Relaxed structures from a DFT study of Te on P's site at the intrinsic stacking fault on (111) in GaP (F-43m)

They can include metastable forms, forms that only their symmetry keeps from distorting, and reference structures, such as a clean host or a free molecule. Many lattices were held, and may come from another functional. Learned potentials proposed many of the starting structures, and made any amorphous part.

A periodic cell with the fault and a point defect at one site (96 Ga, 95 P and 1 Te atoms, charge +1), relaxed in r2SCAN:
192
Lattice="11.5961 -6.695 0 0 13.3901 0 0 0 25.2799" pbc="T T T"
P 5.803 -3.349 2.348
P 9.632 -3.305 2.343
Te 0 0.002 2.348
P 3.915 0.008 2.344
P 7.73 0.002 2.342
P 5.792 3.346 2.348
P 9.643 3.303 2.344
P 1.963 3.39 2.344
P 0 6.704 2.348
P 3.865 6.697 2.342
P 7.68 6.703 2.343
P 1.952 9.998 2.343
Ga 7.726 -4.459 3.161
Ga 2.156 -1.243 3.237
Ga 5.83 -1.124 3.151
Ga 9.656 -1.081 3.151
Ga 3.869 2.236 3.161
Ga 7.705 2.211 3.151
Ga 0 2.492 3.237
Ga 9.439 5.452 3.237
Ga 1.939 5.615 3.151
Ga 5.765 5.571 3.151
Ga 0 8.924 3.161
Ga 3.89 8.906 3.151
P 7.724 -4.458 5.517
P 5.802 -1.116 5.514
P 9.663 -1.11 5.514
P 3.871 2.237 5.517
P 7.727 2.231 5.514
P 1.933 5.585 5.514
P 5.794 5.579 5.514
P 0 8.921 5.517
P 3.869 8.926 5.514
P 1.952 -1.126 5.561
P 0 2.256 5.561
P 9.643 5.569 5.561
Ga 9.647 -5.568 6.312
Ga 3.891 -2.245 6.338
Ga 7.734 -2.225 6.311
Ga 1.949 1.127 6.312
Ga 5.8 1.112 6.311
Ga 9.658 1.118 6.311
Ga 0 4.494 6.338
Ga 3.862 4.47 6.311
Ga 7.705 4.45 6.338
Ga 1.938 7.813 6.311
Ga 5.795 7.807 6.311
Ga 0 11.141 6.312
P 9.663 -5.578 8.67
P 3.874 -2.236 8.688
P 7.732 -2.231 8.67
P 1.933 1.117 8.67
P 5.798 1.115 8.67
P 9.662 1.117 8.67
P 0 4.474 8.688
P 3.864 4.465 8.67
P 7.722 4.459 8.688
P 1.934 7.812 8.67
P 5.798 7.81 8.67
P 0 11.158 8.67
Ga 5.807 -3.352 9.474
Ga 9.662 -3.345 9.467
Ga 0 0.001 9.463
Ga 3.868 0.001 9.467
Ga 7.731 0.001 9.466
Ga 5.79 3.343 9.474
Ga 9.662 3.346 9.467
Ga 1.934 3.351 9.467
Ga 0 6.705 9.474
Ga 3.866 6.696 9.466
Ga 7.728 6.696 9.467
Ga 1.934 10.041 9.467
P 5.801 -3.349 11.842
P 9.663 -3.348 11.838
P 0 0 11.835
P 3.865 0 11.838
P 7.731 0 11.837
P 1.933 3.347 11.838
P 5.796 3.346 11.842
P 9.664 3.347 11.838
P 0 6.698 11.842
P 3.866 6.695 11.838
P 7.731 6.695 11.838
P 1.932 10.042 11.838
Ga 9.664 -5.58 12.632
Ga 3.865 -2.232 12.629
Ga 7.732 -2.231 12.634
Ga 1.932 1.115 12.632
Ga 5.798 1.114 12.634
Ga 9.662 1.116 12.634
Ga 0 4.463 12.629
Ga 3.864 4.464 12.634
Ga 7.731 4.463 12.629
Ga 1.934 7.811 12.634
Ga 5.798 7.809 12.634
Ga 0 11.158 12.632
P 9.664 -5.579 15.006
P 3.865 -2.23 15.003
P 7.731 -2.231 15.007
P 1.933 1.116 15.006
P 5.799 1.116 15.007
P 9.664 1.116 15.007
P 0.001 4.463 15.003
P 3.866 4.464 15.007
P 7.732 4.465 15.003
P 1.934 7.811 15.007
P 5.798 7.811 15.007
P 0.001 11.159 15.005
Ga 5.797 -3.346 15.789
Ga 9.665 -3.346 15.791
Ga 0.001 0 15.792
Ga 3.866 0.001 15.79
Ga 7.732 0.001 15.794
Ga 1.933 3.349 15.791
Ga 5.801 3.349 15.789
Ga 9.663 3.349 15.791
Ga 0.001 6.693 15.789
Ga 3.866 6.696 15.794
Ga 7.732 6.696 15.791
Ga 1.934 10.044 15.791
P 5.794 -3.344 18.154
P 9.663 -3.347 18.156
P 0 0 18.158
P 3.866 0.001 18.156
P 7.731 0 18.159
P 1.933 3.348 18.156
P 9.663 3.347 18.156
P 5.803 3.351 18.154
P 0 6.69 18.154
P 3.866 6.695 18.159
P 7.73 6.696 18.156
P 1.933 10.042 18.156
Ga 7.726 -4.46 18.928
Ga 1.934 -1.116 18.936
Ga 5.798 -1.114 18.94
Ga 9.663 -1.116 18.94
Ga 0 2.234 18.936
Ga 3.871 2.235 18.929
Ga 7.732 2.232 18.94
Ga 1.934 5.579 18.94
Ga 5.798 5.581 18.94
Ga 9.662 5.579 18.936
Ga 0 8.921 18.928
Ga 3.865 8.927 18.94
P 7.718 -4.455 21.295
P 1.935 -1.116 21.306
P 5.798 -1.113 21.31
P 9.662 -1.115 21.311
P 0 2.235 21.306
P 3.878 2.241 21.295
P 7.731 2.232 21.31
P 1.933 5.58 21.31
P 5.798 5.582 21.31
P 9.661 5.579 21.306
P 0 8.913 21.295
P 3.864 8.927 21.31
Ga 9.647 -5.569 22.059
Ga 3.867 -2.232 22.09
Ga 7.73 -2.229 22.093
Ga 1.949 1.127 22.059
Ga 5.8 1.117 22.093
Ga 9.662 1.116 22.093
Ga 0 4.467 22.089
Ga 3.866 4.467 22.093
Ga 7.729 4.463 22.089
Ga 1.934 7.811 22.093
Ga 5.796 7.812 22.093
Ga 0 11.14 22.059
P 9.628 -5.557 24.431
P 1.967 1.138 24.431
P 0 11.121 24.431
P 3.874 -2.235 24.463
P 7.731 -2.229 24.465
P 5.798 1.117 24.465
P 9.662 1.118 24.465
P 0 4.476 24.463
P 3.865 4.466 24.465
P 7.721 4.46 24.463
P 1.933 7.813 24.465
P 5.797 7.812 24.465
Ga 0 0.002 24.98
Ga 9.67 -3.329 25.248
Ga 3.876 -0.012 25.248
Ga 9.645 3.347 25.248
Ga 1.925 3.366 25.248
Ga 7.72 6.683 25.248
Ga 1.95 10.042 25.248
Ga 5.806 -3.35 25.259
Ga 7.73 0.002 25.252
Ga 5.79 3.345 25.259
Ga 0 6.707 25.259
Ga 3.865 6.697 25.252

A periodic cell with the fault and a point defect at one site (96 Ga, 95 P and 1 Te atoms, charge +1), relaxed in r2SCAN:
192
Lattice="11.5961 -6.695 0 0 13.3901 0 0 0 25.2799" pbc="T T T"
Ga 9.657 -3.345 0.005
Ga 5.802 3.35 0.005
Ga 1.931 10.036 0.005
Ga 4.087 -0.13 0.081
Ga 1.931 3.605 0.081
Ga 11.371 6.565 0.081
P 5.801 -3.35 2.359
P 9.657 -3.344 2.361
P 3.885 -0.012 2.404
P 7.734 -0.002 2.359
P 9.659 3.345 2.359
P 1.932 3.371 2.404
P 5.804 3.351 2.361
P -0.001 6.7 2.359
P 3.865 6.7 2.359
P 7.726 6.693 2.359
P 11.576 6.684 2.404
P 1.932 10.035 2.361
Ga 11.58 -4.454 3.156
Ga 5.823 -1.13 3.182
Ga 9.666 -1.112 3.156
Ga 3.881 2.241 3.156
Ga 7.733 2.227 3.155
Ga 11.59 2.232 3.155
Ga 1.932 5.608 3.182
Ga 5.795 5.584 3.155
Ga 9.638 5.565 3.182
Ga 3.87 8.927 3.156
Ga 7.728 8.922 3.155
Ga 1.932 12.256 3.156
P 7.732 -4.464 5.515
P 1.934 -1.116 5.516
P 5.807 -1.12 5.534
P 9.666 -1.115 5.515
P 0 2.233 5.515
P 3.867 2.233 5.515
P 7.731 2.231 5.515
P 1.933 5.589 5.534
P 5.797 5.58 5.515
P 9.656 5.575 5.534
P 0 8.929 5.515
P 3.867 8.928 5.515
Ga 9.662 -5.578 6.307
Ga 3.867 -2.233 6.307
Ga 7.74 -2.235 6.313
Ga 1.934 1.117 6.303
Ga 5.801 1.117 6.307
Ga 9.664 1.117 6.305
Ga 0 4.465 6.307
Ga 3.867 4.466 6.307
Ga 7.724 4.46 6.313
Ga 1.934 7.821 6.313
Ga 5.799 7.811 6.305
Ga 0 11.157 6.307
P 9.666 -5.577 8.667
P 3.866 -2.23 8.667
P 7.735 -2.232 8.671
P 1.935 1.117 8.664
P 5.8 1.118 8.667
P 9.665 1.117 8.665
P 0.001 4.464 8.667
P 3.868 4.464 8.667
P 7.73 4.463 8.671
P 1.935 7.815 8.671
P 5.8 7.812 8.665
P 0.003 11.16 8.667
Ga 5.8 -3.347 9.458
Ga 9.667 -3.347 9.462
Ga 0.002 0.002 9.458
Ga 3.867 0.002 9.457
Ga 7.733 0.002 9.457
Ga 1.935 3.349 9.457
Ga 5.799 3.348 9.462
Ga 9.666 3.348 9.457
Ga 0.001 6.697 9.457
Ga 3.868 6.697 9.457
Ga 7.732 6.697 9.457
Ga 1.935 10.046 9.462
P 5.799 -3.347 11.831
P 9.665 -3.346 11.835
P 0.002 0.002 11.832
P 3.867 0.002 11.832
P 7.733 0.002 11.831
P 1.934 3.349 11.832
P 5.8 3.349 11.835
P 9.666 3.348 11.831
P 0.001 6.696 11.831
P 3.868 6.696 11.831
P 7.732 6.698 11.831
P 1.934 10.044 11.835
Ga 9.665 -5.578 12.623
Ga 3.867 -2.23 12.623
Ga 7.731 -2.229 12.621
Ga 1.934 1.117 12.624
Ga 5.8 1.116 12.623
Ga 9.665 1.117 12.624
Ga 0.002 4.465 12.623
Ga 3.866 4.465 12.623
Ga 7.734 4.466 12.621
Ga 1.934 7.81 12.621
Ga 5.8 7.812 12.624
Ga 0.001 11.16 12.623
P 9.663 -5.577 15
P 3.866 -2.232 15
P 7.727 -2.228 14.997
P 1.934 1.117 15.001
P 5.8 1.117 14.999
P 9.664 1.117 15.001
P 0 4.465 14.999
P 3.867 4.465 14.999
P 7.737 4.467 14.996
P 1.934 7.807 14.997
P 5.799 7.812 15.001
P 0.001 11.158 15
Ga 5.798 -3.347 15.786
Ga 9.659 -3.343 15.775
Ga 0 0.001 15.782
Ga 3.868 0.001 15.781
Ga 7.732 0.002 15.785
Ga 9.665 3.348 15.785
Ga 1.934 3.35 15.781
Ga 5.805 3.352 15.773
Ga 0 6.696 15.786
Ga 3.867 6.696 15.785
Ga 7.732 6.697 15.785
Ga 1.934 10.038 15.775
P 9.65 -3.34 18.14
P 3.867 -0.001 18.15
P 1.932 3.35 18.15
P 5.811 3.356 18.139
P 1.932 10.028 18.14
P 7.73 0.002 18.154
P 11.594 0 18.155
P 9.664 3.347 18.154
P 3.866 6.695 18.154
P 7.73 6.697 18.154
P 11.593 6.694 18.15
P 5.796 10.042 18.155
Ga 7.728 -4.463 18.937
Ga 11.579 -4.453 18.903
Ga 5.8 -1.117 18.933
Ga 9.662 -1.114 18.937
Ga 3.882 2.242 18.902
Ga 7.732 2.232 18.937
Ga 11.594 2.231 18.937
Ga 1.932 5.582 18.933
Ga 5.798 5.582 18.937
Ga 9.66 5.578 18.933
Ga 3.866 8.925 18.937
Ga 1.933 12.256 18.903
P 11.56 -4.444 21.275
P 5.806 -1.121 21.306
P 9.662 -1.116 21.309
P 7.729 2.231 21.309
P 11.594 2.231 21.31
P 3.899 2.251 21.274
P 1.931 5.59 21.306
P 5.796 5.579 21.309
P 9.653 5.574 21.306
P 3.864 8.926 21.31
P 7.729 8.926 21.31
P 1.931 12.234 21.275
Ga 1.932 1.116 21.823
Ga 3.881 -2.234 22.092
Ga 7.737 -2.236 22.103
Ga 5.807 1.101 22.092
Ga 9.662 1.116 22.097
Ga 0.006 4.479 22.092
Ga 3.857 4.479 22.092
Ga 7.722 4.459 22.103
Ga 11.577 4.461 22.092
Ga 1.931 7.819 22.103
Ga 5.797 7.81 22.097
Ga 9.651 7.797 22.092
P 7.734 -2.235 24.472
P 11.564 -2.192 24.467
Te 1.931 1.115 24.471
P 5.846 1.122 24.467
P 9.662 1.115 24.466
P 11.575 4.416 24.467
P 3.894 4.503 24.467
P 7.724 4.46 24.472
P 1.931 7.816 24.472
P 5.796 7.81 24.466
P 9.612 7.817 24.467
P 3.883 11.111 24.467
Ga 7.762 -0.011 25.275
Ga 11.588 0.033 25.275
Ga 9.636 3.324 25.275
Ga 3.871 6.728 25.275
Ga 7.697 6.684 25.275
Ga 5.822 10.019 25.275
